Relaxed structures from a DFT study of these cases:
- the reaction BuSH → SBu* + H* (by S-H scission, on the surface's metal atoms; BuSH = butanethiol) on bare TiN(100)
- the reaction BuSH → SH* + C4H9* (BuSH = butanethiol) on bare TiN(100)
- the reaction BuSH → SBu* + H* (by S-H scission, with the H going to the surface's N; BuSH = butanethiol) on bare TiN(100)
- butanethiol adsorbed on bare TiN(100)

They can include metastable forms and reference structures, such as a clean host or a free molecule. Learned potentials proposed many of the starting structures, and made any amorphous part.

A slab (C4H10N52STi52), relaxed in r2SCAN+rVV10 with the first 52 atoms held:
119
Lattice="10.77 0 0 0 10.77 0 0 0 27.5" pbc="T T F"
N 0 0 6
Ti 2.071 0.414 6
N 4.142 0.828 6
Ti 6.214 1.243 6
N 8.285 1.657 6
Ti 10.356 2.071 6
N 1.657 2.485 6
Ti 3.728 2.9 6
N 5.799 3.314 6
Ti 7.87 3.728 6
N 9.942 4.142 6
Ti 1.243 4.557 6
N 3.314 4.971 6
Ti 5.385 5.385 6
N 7.456 5.799 6
Ti 9.527 6.214 6
N 0.828 6.628 6
Ti 2.9 7.042 6
N 4.971 7.456 6
Ti 7.042 7.87 6
N 9.113 8.285 6
Ti 0.414 8.699 6
N 2.485 9.113 6
Ti 4.557 9.527 6
N 6.628 9.942 6
Ti 8.699 10.356 6
Ti 0 0 8.112
N 2.071 0.414 8.112
Ti 4.142 0.828 8.112
N 6.214 1.243 8.112
Ti 8.285 1.657 8.112
N 10.356 2.071 8.112
Ti 1.657 2.485 8.112
N 3.728 2.9 8.112
Ti 5.799 3.314 8.112
N 7.87 3.728 8.112
Ti 9.942 4.142 8.112
N 1.243 4.557 8.112
Ti 3.314 4.971 8.112
N 5.385 5.385 8.112
Ti 7.456 5.799 8.112
N 9.527 6.214 8.112
Ti 0.828 6.628 8.112
N 2.9 7.042 8.112
Ti 4.971 7.456 8.112
N 7.042 7.87 8.112
Ti 9.113 8.285 8.112
N 0.414 8.699 8.112
Ti 2.485 9.113 8.112
N 4.557 9.527 8.112
Ti 6.628 9.942 8.112
N 8.699 10.356 8.112
Ti 2.082 0.403 10.225
N 4.147 0.823 10.248
Ti 6.217 1.224 10.241
N 8.288 1.658 10.238
Ti 10.363 2.079 10.228
N 1.658 2.491 10.245
Ti 3.727 2.892 10.231
N 5.799 3.309 10.24
Ti 7.87 3.731 10.218
N 9.94 4.15 10.243
Ti 1.235 4.592 10.231
N 3.31 4.971 10.242
Ti 5.376 5.383 10.228
N 7.46 5.801 10.242
Ti 9.552 6.237 10.238
Ti 2.856 7.044 10.226
N 4.963 7.453 10.244
Ti 7.056 7.881 10.21
Ti 0.404 8.666 10.242
N 2.484 9.111 10.238
Ti 4.571 9.527 10.242
Ti 8.695 10.345 10.215
N 0.005 10.766 10.244
N 0.822 6.63 10.252
N 9.111 8.289 10.273
N 6.633 9.937 10.269
Ti 0.006 0.013 12.228
Ti 4.158 0.815 12.249
Ti 8.287 1.666 12.229
Ti 1.663 2.475 12.236
Ti 5.797 3.311 12.236
Ti 9.945 4.148 12.24
Ti 3.309 4.972 12.238
Ti 7.445 5.786 12.227
Ti 4.968 7.454 12.229
N 2.904 7.038 12.346
N 7.006 7.818 12.26
Ti 2.479 9.111 12.252
N 8.735 10.409 12.268
N 2.077 0.417 12.382
N 6.225 1.24 12.404
N 10.363 2.08 12.39
N 3.729 2.896 12.389
N 7.87 3.729 12.383
N 1.242 4.55 12.37
N 5.378 5.377 12.389
N 9.51 6.216 12.38
Ti 9.078 8.308 12.372
N 0.403 8.714 12.38
N 4.562 9.516 12.391
Ti 6.662 9.92 12.372
Ti 0.816 6.642 12.537
H 2.49 8.803 14.409
S 7.743 8.969 14.606
C 0.893 6.617 14.705
H 0.043 5.98 14.987
H 1.797 6.064 15.003
H 10.757 8.542 15.089
H 8.424 9.993 15.16
C 2.092 8.761 15.44
H 1.174 10.721 15.385
C 0.815 7.934 15.474
H 2.854 10.741 15.933
H 2.887 8.241 15.986
C 1.92 10.175 15.97
H 0.577 7.758 16.534
H 1.577 10.157 17.007
